Relaxed structures: P41212 TeO2(100) on Pna21 BeSiN2(010)

2 cells of TeO2(100) on 3 of BeSiN2(010), with [010] along [001]; the film is strained by −1.9% and −2.2% in the plane and +3.2% along its normal. The learned potential PET-MAD placed the film on the substrate, for up to three pairs of terminations. DFT then relaxed up to 6 Å on each side of the interface, with the rest of the substrate held and the rest of the film rigid, and the same atoms of each slab alone.

The interface (36 Be, 72 N, 64 O, 36 Si and 32 Te atoms), relaxed in r2SCAN+rVV10:
240
Lattice="4.6722 0 0 0 14.9084 0 0 0 50.4" pbc="T T F"
N 0.585 2.895 6.747
N 0.585 7.865 6.747
N 0.585 12.834 6.747
N 2.971 4.52 6.814
N 2.971 9.489 6.814
N 2.971 14.459 6.814
Si 2.186 3.055 6.976
Be 4.576 4.339 6.969
Si 2.186 8.024 6.976
Be 4.576 9.309 6.969
Si 2.186 12.994 6.976
Be 4.576 14.278 6.969
Be 0.004 2.042 8.087
N 2.92 2.042 8.136
Be 0.004 7.011 8.087
N 2.92 7.012 8.136
Be 0.004 11.981 8.087
N 2.92 11.981 8.136
N 0.595 0.374 8.188
Si 2.341 0.423 8.159
N 0.595 5.344 8.188
Si 2.341 5.393 8.159
N 0.595 10.313 8.188
Si 2.341 10.362 8.159
N 0.569 2.905 9.639
Si 0.003 4.543 9.63
N 2.925 4.585 9.604
N 0.569 7.874 9.639
Si 0.003 9.512 9.63
N 2.925 9.555 9.604
N 0.569 12.844 9.639
Si 0.003 14.482 9.63
N 2.925 14.524 9.604
Be 2.33 2.905 9.661
Be 2.33 7.875 9.661
Be 2.33 12.844 9.661
N 0.564 0.425 11.032
Be 2.338 0.41 11.045
Si 0.003 2.063 11.046
N 0.564 5.394 11.032
Be 2.338 5.38 11.045
Si 0.003 7.032 11.046
Be 2.338 10.349 11.045
N 0.564 10.364 11.032
Si 0.003 12.002 11.046
N 2.926 2.091 11.063
N 2.926 7.06 11.063
N 2.926 12.03 11.063
N 0.59 2.878 12.464
Si 2.339 2.907 12.481
N 2.9 4.547 12.499
Be 0.002 4.559 12.482
N 0.59 7.848 12.464
Si 2.339 7.876 12.481
Be 0.002 9.529 12.482
N 2.9 9.517 12.499
N 0.59 12.818 12.464
Si 2.339 12.845 12.481
Be 0.002 14.498 12.482
N 2.9 14.486 12.499
N 0.59 0.394 13.933
Si 2.339 0.422 13.915
Be 0.002 2.075 13.914
N 2.9 2.062 13.898
N 0.59 5.363 13.933
Si 2.339 5.391 13.915
Be 0.002 7.044 13.914
N 2.9 7.032 13.898
N 0.59 10.333 13.933
Si 2.339 10.361 13.915
Be 0.002 12.014 13.914
N 2.9 12.001 13.898
N 2.926 4.576 15.334
N 2.926 9.545 15.334
N 2.926 14.515 15.334
N 0.564 2.907 15.369
Be 2.338 2.895 15.352
Si 0.003 4.548 15.351
N 0.564 7.876 15.369
Be 2.338 7.864 15.352
Si 0.003 9.517 15.351
N 0.564 12.846 15.369
Be 2.338 12.834 15.352
Si 0.003 14.486 15.351
N 0.564 0.422 16.767
Be 2.338 0.41 16.784
Si 0.003 2.063 16.785
N 2.926 2.091 16.802
N 0.564 5.392 16.767
Be 2.338 5.38 16.784
Si 0.003 7.032 16.785
N 2.926 7.06 16.802
Be 2.338 10.349 16.784
N 0.564 10.361 16.767
Si 0.003 12.002 16.785
N 2.926 12.03 16.802
N 0.591 2.884 18.198
Si 2.34 2.915 18.211
Be 0.003 4.566 18.21
N 2.904 4.555 18.221
N 0.591 7.851 18.207
Si 2.341 7.882 18.227
Be 0.005 9.53 18.237
N 0.589 12.81 18.213
Si 2.338 12.835 18.228
Be 0.001 14.488 18.21
N 2.902 14.476 18.221
N 2.903 9.522 18.252
N 0.584 0.385 19.641
Si 2.335 0.427 19.613
N 2.902 2.064 19.609
Be 4.665 2.063 19.61
N 0.589 5.367 19.639
Si 2.338 5.405 19.626
N 2.901 7.05 19.656
Be 0.007 7.057 19.664
N 0.585 10.322 19.686
Si 2.335 10.359 19.67
Be 0.004 12.003 19.682
N 2.897 12.004 19.66
N 2.94 4.583 21.043
N 0.583 2.927 21.096
Be 2.338 2.934 21.136
Si 0.015 4.557 21.08
N 2.929 9.583 21.137
Be 2.333 12.855 21.133
Si 0.001 14.483 21.082
N 2.918 14.527 21.055
N 0.568 7.895 21.16
Be 2.333 7.893 21.158
Si 0.019 9.545 21.164
N 0.561 12.862 21.163
Be 2.239 0.686 22.219
Si 4.522 1.963 22.304
Be 2.259 5.48 22.28
Be 2.23 10.611 22.345
N 0.624 0.476 22.425
N 0.648 5.373 22.423
N 2.914 2.097 22.464
Si 0.021 6.936 22.509
N 0.626 10.434 22.491
N 2.954 6.971 22.561
Si 4.638 11.994 22.585
N 2.919 12.089 22.629
O 0.567 7.543 23.965
O 0.488 12.787 23.989
Te 2.184 13.689 24.174
Te 2.413 7.611 24.541
O 2.759 5.703 25.027
O 3.842 3.082 25.14
O 1.391 0.155 25.372
O 3.647 10.199 25.542
O 2.676 12.772 25.746
Te 4.058 4.604 26.064
O 1.602 7.686 26.35
Te 4.146 11.651 26.505
Te 0.034 0.864 26.597
Te 4.528 8.294 27.003
O 1.112 2.31 27.148
O 0.711 9.938 27.571
O 2.956 4.26 27.663
O 0.461 14.425 27.871
O 2.877 11.608 27.993
O 0.144 6.944 28.307
O 3.43 1.45 28.429
O 3.146 8.855 28.55
Te 2.276 2.821 28.849
Te 2.126 10.278 29.185
Te 1.981 14.077 29.219
Te 1.938 6.568 29.26
O 0.886 12.623 29.761
O 0.949 5.077 29.859
O 1.372 0.59 30.32
O 1.372 8.044 30.32
O 3.71 3.284 30.429
O 3.71 10.738 30.429
O 3.214 6.171 30.946
O 3.214 13.625 30.946
Te 4.34 4.737 31.474
Te 4.34 12.191 31.474
Te 4.521 1.006 31.737
Te 4.521 8.46 31.737
O 0.991 2.432 32.256
O 0.991 9.887 32.256
O 0.477 7.006 32.784
O 0.477 14.461 32.784
O 2.82 4.318 32.893
O 2.82 11.773 32.893
O 3.321 1.438 33.427
O 3.321 8.892 33.427
Te 2.188 2.87 33.944
Te 2.188 10.324 33.944
Te 2.002 6.6 34.194
Te 2.002 14.055 34.194
O 0.885 5.157 34.719
O 0.885 12.611 34.719
O 1.372 0.59 35.251
O 1.372 8.044 35.251
O 3.71 3.284 35.36
O 3.71 10.738 35.36
O 3.214 6.171 35.877
O 3.214 13.625 35.877
Te 4.34 4.737 36.405
Te 4.34 12.191 36.405
Te 4.521 1.006 36.668
Te 4.521 8.46 36.668
O 0.991 2.432 37.187
O 0.991 9.887 37.187
O 0.477 7.006 37.715
O 0.477 14.461 37.715
O 2.82 4.318 37.824
O 2.82 11.773 37.824
O 3.364 1.478 38.414
O 3.364 8.933 38.414
Te 2.217 2.898 38.945
Te 2.217 10.352 38.945
Te 2.013 6.614 39.1
Te 2.013 14.068 39.1
O 0.865 5.216 39.695
O 0.865 12.67 39.695
O 1.284 0.574 40.119
O 1.284 8.028 40.119
O 3.662 3.425 40.342
O 3.662 10.879 40.342
O 3.212 6.239 40.84
O 3.212 13.694 40.84
Te 4.386 4.859 41.411
Te 4.386 12.314 41.411
Te 4.553 0.853 41.651
Te 4.553 8.307 41.651
O 1.309 2.218 42.053
O 1.309 9.672 42.053
O 0.517 6.871 42.589
O 0.517 14.326 42.589
O 2.853 4.374 42.944
O 2.853 11.828 42.944
O 3.717 1.673 43.512
O 3.717 9.127 43.512
Te 2.21 2.772 43.648
Te 2.21 10.226 43.648

The strained slab of P41212 TeO2(100) alone (64 O and 32 Te atoms), relaxed in r2SCAN+rVV10:
96
Lattice="4.6722 0 0 0 14.9084 0 0 0 33.6" pbc="T T F"
Te 1.965 6.518 7.252
Te 1.967 13.967 7.252
O 0.461 5.434 7.392
O 0.466 12.88 7.395
O 1.35 0.652 7.957
O 1.351 8.112 7.958
O 3.679 3.172 8.32
O 3.679 10.623 8.323
O 2.877 5.961 8.835
O 2.881 13.415 8.836
Te 4.287 4.606 9.257
Te 4.288 12.057 9.26
Te 4.483 1.153 9.495
Te 4.482 8.606 9.495
O 0.991 2.51 10.064
O 0.989 9.964 10.066
O 0.513 7.161 10.544
O 0.514 14.616 10.543
O 2.891 4.315 10.769
O 2.89 11.769 10.771
O 3.327 1.513 11.19
O 3.326 8.967 11.191
Te 2.179 2.9 11.793
Te 2.178 10.353 11.794
Te 1.977 6.645 11.934
Te 1.978 14.099 11.934
O 0.845 5.223 12.466
O 0.845 12.677 12.466
O 1.377 0.605 13.049
O 1.377 8.059 13.049
O 3.715 3.299 13.158
O 3.715 10.753 13.158
O 3.219 6.186 13.675
O 3.219 13.64 13.675
Te 4.345 4.752 14.202
Te 4.345 12.206 14.202
Te 4.526 1.021 14.465
Te 4.526 8.475 14.465
O 0.996 2.447 14.985
O 0.996 9.902 14.985
O 0.482 7.021 15.512
O 0.482 14.476 15.512
O 2.825 4.333 15.622
O 2.825 11.787 15.622
O 3.326 1.453 16.156
O 3.326 8.907 16.156
Te 2.193 2.885 16.673
Te 2.193 10.339 16.673
Te 2.007 6.615 16.923
Te 2.007 14.07 16.923
O 0.89 5.172 17.448
O 0.89 12.626 17.448
O 1.377 0.605 17.98
O 1.377 8.059 17.98
O 3.715 3.299 18.089
O 3.715 10.753 18.089
O 3.219 6.186 18.606
O 3.219 13.64 18.606
Te 4.345 4.752 19.134
Te 4.345 12.206 19.134
Te 4.526 1.021 19.397
Te 4.526 8.475 19.397
O 0.996 2.447 19.916
O 0.996 9.902 19.916
O 0.482 7.021 20.444
O 0.482 14.476 20.444
O 2.825 4.333 20.553
O 2.825 11.787 20.553
O 3.369 1.493 21.143
O 3.369 8.948 21.143
Te 2.222 2.913 21.674
Te 2.222 10.367 21.674
Te 2.018 6.629 21.828
Te 2.018 14.083 21.828
O 0.87 5.231 22.424
O 0.87 12.685 22.424
O 1.289 0.589 22.848
O 1.289 8.043 22.848
O 3.667 3.44 23.071
O 3.667 10.894 23.071
O 3.218 6.254 23.569
O 3.218 13.709 23.569
Te 4.391 4.875 24.14
Te 4.391 12.329 24.14
Te 4.558 0.868 24.38
Te 4.558 8.322 24.38
O 1.314 2.233 24.781
O 1.314 9.687 24.781
O 0.522 6.886 25.318
O 0.522 14.341 25.318
O 2.858 4.389 25.672
O 2.858 11.843 25.672
O 3.722 1.688 26.241
O 3.722 9.142 26.241
Te 2.215 2.787 26.377
Te 2.215 10.241 26.377

The interface (36 Be, 72 N, 64 O, 36 Si and 32 Te atoms), relaxed in r2SCAN+rVV10:
240
Lattice="4.6722 0 0 0 14.9084 0 0 0 50.4" pbc="T T F"
N 2.988 2.101 6.748
N 2.988 7.07 6.748
N 2.988 12.04 6.748
N 0.619 0.455 6.812
N 0.619 5.425 6.812
N 0.619 10.394 6.812
Si 2.255 0.672 7.001
Be 4.55 1.942 6.956
Si 2.255 5.641 7.001
Be 4.55 6.911 6.956
Si 2.255 10.611 7.001
Be 4.55 11.881 6.956
Be 2.351 2.931 8.102
N 2.936 4.565 8.144
Be 2.351 7.9 8.102
N 2.936 9.535 8.144
Be 2.351 12.87 8.102
N 2.936 14.504 8.144
N 0.571 2.904 8.193
Si 0.01 4.538 8.155
N 0.571 7.874 8.193
Si 0.01 9.508 8.155
N 0.571 12.843 8.193
Si 0.01 14.477 8.155
N 0.56 0.411 9.602
Si 0.004 2.058 9.627
N 2.931 2.089 9.64
N 0.56 5.381 9.602
Si 0.004 7.027 9.627
N 2.931 7.059 9.64
N 0.56 10.35 9.602
Si 0.004 11.996 9.627
N 2.931 12.028 9.64
Be 2.334 0.413 9.661
Be 2.334 5.383 9.661
Be 2.334 10.352 9.661
N 0.593 2.878 11.034
Si 2.339 2.907 11.048
Be 0.002 4.559 11.05
N 0.593 7.847 11.034
Si 2.339 7.876 11.048
Be 0.002 9.529 11.05
N 0.593 12.816 11.034
Si 2.339 12.845 11.048
Be 0.002 14.498 11.05
N 2.9 4.547 11.066
N 2.9 9.517 11.066
N 2.9 14.486 11.066
N 0.59 0.394 12.5
Si 2.339 0.422 12.482
Be 0.002 2.075 12.481
N 2.9 2.062 12.465
N 0.59 5.363 12.5
Si 2.339 5.391 12.482
Be 0.002 7.044 12.481
N 2.9 7.032 12.465
N 0.59 10.333 12.5
Si 2.339 10.361 12.482
Be 0.002 12.014 12.481
N 2.9 12.001 12.465
N 0.564 2.907 13.935
Be 2.338 2.895 13.919
Si 0.003 4.548 13.918
N 2.926 4.576 13.901
N 0.564 7.876 13.935
Be 2.338 7.864 13.919
Si 0.003 9.517 13.918
N 2.926 9.545 13.901
N 0.564 12.846 13.935
Be 2.338 12.834 13.919
Si 0.003 14.486 13.918
N 2.926 14.515 13.901
N 0.564 0.422 15.334
N 0.564 5.392 15.334
N 0.564 10.361 15.334
Be 2.338 0.41 15.351
Si 0.003 2.063 15.352
N 2.926 2.091 15.369
Be 2.338 5.38 15.351
Si 0.003 7.032 15.352
N 2.926 7.06 15.369
Be 2.338 10.349 15.351
Si 0.003 12.002 15.352
N 2.926 12.03 15.369
N 0.59 2.878 16.77
Si 2.339 2.907 16.787
N 2.9 4.547 16.805
Be 0.002 4.559 16.788
N 0.59 7.848 16.77
Si 2.339 7.876 16.787
Be 0.002 9.529 16.788
N 2.9 9.517 16.805
N 0.59 12.818 16.77
Si 2.339 12.845 16.787
Be 0.002 14.498 16.788
N 2.9 14.486 16.805
N 0.591 0.392 18.229
Si 2.34 0.413 18.219
N 2.899 2.059 18.199
Be 4.671 2.063 18.204
N 0.585 5.368 18.226
Si 2.333 5.405 18.209
N 2.896 7.035 18.209
Be 4.666 7.06 18.227
N 0.592 10.332 18.25
Si 2.344 10.356 18.239
Be 0.003 12.002 18.228
N 2.903 12.002 18.209
N 0.55 2.899 19.647
Be 2.317 2.903 19.59
Si 4.662 4.545 19.622
N 2.911 4.572 19.627
N 2.927 9.544 19.65
Si 0.003 14.472 19.638
N 2.932 14.514 19.625
N 0.55 7.866 19.675
Be 2.329 7.876 19.695
Si 0 9.516 19.674
N 0.57 12.834 19.69
Be 2.348 12.822 19.675
N 0.584 0.43 21.052
Be 2.358 0.406 21.142
Si 4.671 2.041 21.076
N 2.928 2.093 21.085
N 0.539 5.379 21.062
Be 2.321 5.436 21.065
Si 4.654 7.042 21.12
N 0.564 10.352 21.122
Si 0.001 11.986 21.118
N 2.907 7.032 21.154
Be 2.353 10.334 21.232
N 2.936 12.031 21.16
Si 2.212 3.074 22.247
Be 4.509 4.447 22.303
Be 4.554 14.434 22.304
N 0.575 2.94 22.43
Be 4.515 9.338 22.362
N 0.6 7.848 22.485
N 0.632 12.911 22.476
Si 2.385 13.042 22.475
N 2.993 14.576 22.477
N 2.889 4.561 22.554
Si 2.308 7.965 22.568
N 2.947 9.496 22.56
O 2.678 6.992 23.985
O 2.601 12.31 23.989
Te 1.477 5.498 24.142
Te 0.815 11.863 24.538
O 2.255 4.203 25.247
O 4.34 1.431 25.303
O 0.525 13.644 25.32
O 4.477 9.012 25.615
O 0.641 6.241 25.771
Te 3.865 14.82 26.141
O 1.596 11.296 26.198
Te 3.953 7.467 26.409
Te 3.487 3.439 26.741
Te 3.411 10.839 26.907
O 2.267 2.064 27.18
O 2.556 9.262 27.554
O 0.321 0.123 27.763
O 2.872 4.823 27.88
O 0.433 7.57 28.005
O 3.057 12.274 28.134
O 4.573 2.889 28.498
O 0.12 10.387 28.487
Te 1.061 1.497 28.938
Te 1.174 8.965 29.117
Te 1.33 5.198 29.209
Te 1.361 12.656 29.203
O 2.426 6.634 29.757
O 2.365 14.157 29.794
O 1.931 3.759 30.299
O 1.931 11.213 30.299
O 4.264 1.065 30.407
O 4.264 8.52 30.407
O 0.089 5.632 30.925
O 0.089 13.086 30.925
Te 3.635 7.066 31.452
Te 3.635 14.521 31.452
Te 3.454 3.343 31.715
Te 3.454 10.797 31.715
O 2.312 1.916 32.234
O 2.312 9.371 32.234
O 2.825 4.796 32.762
O 2.825 12.251 32.762
O 0.482 0.03 32.872
O 0.482 7.485 32.872
O 4.654 2.911 33.405
O 4.654 10.365 33.405
Te 1.115 1.479 33.922
Te 1.115 8.933 33.922
Te 1.301 5.202 34.173
Te 1.301 12.657 34.173
O 2.418 6.646 34.698
O 2.418 14.1 34.698
O 1.931 3.759 35.23
O 1.931 11.213 35.23
O 4.264 1.065 35.338
O 4.264 8.52 35.338
O 0.089 5.632 35.856
O 0.089 13.086 35.856
Te 3.635 7.066 36.383
Te 3.635 14.521 36.383
Te 3.454 3.343 36.646
Te 3.454 10.797 36.646
O 2.312 1.916 37.165
O 2.312 9.371 37.165
O 2.825 4.796 37.693
O 2.825 12.251 37.693
O 0.482 0.03 37.803
O 0.482 7.485 37.803
O 4.611 2.87 38.392
O 4.611 10.325 38.392
Te 1.085 1.45 38.924
Te 1.085 8.905 38.924
Te 1.29 5.189 39.078
Te 1.29 12.643 39.078
O 2.438 6.587 39.673
O 2.438 14.041 39.673
O 2.018 3.775 40.097
O 2.018 11.229 40.097
O 4.312 0.924 40.321
O 4.312 8.378 40.321
O 0.09 5.564 40.818
O 0.09 13.018 40.818
Te 3.589 6.944 41.389
Te 3.589 14.398 41.389
Te 3.422 3.496 41.63
Te 3.422 10.95 41.63
O 1.994 2.131 42.031
O 1.994 9.585 42.031
O 2.786 4.932 42.567
O 2.786 12.386 42.567
O 0.45 7.429 42.922
O 0.45 14.883 42.922
O 4.258 2.676 43.49
O 4.258 10.13 43.49
Te 1.093 1.577 43.626
Te 1.093 9.031 43.626
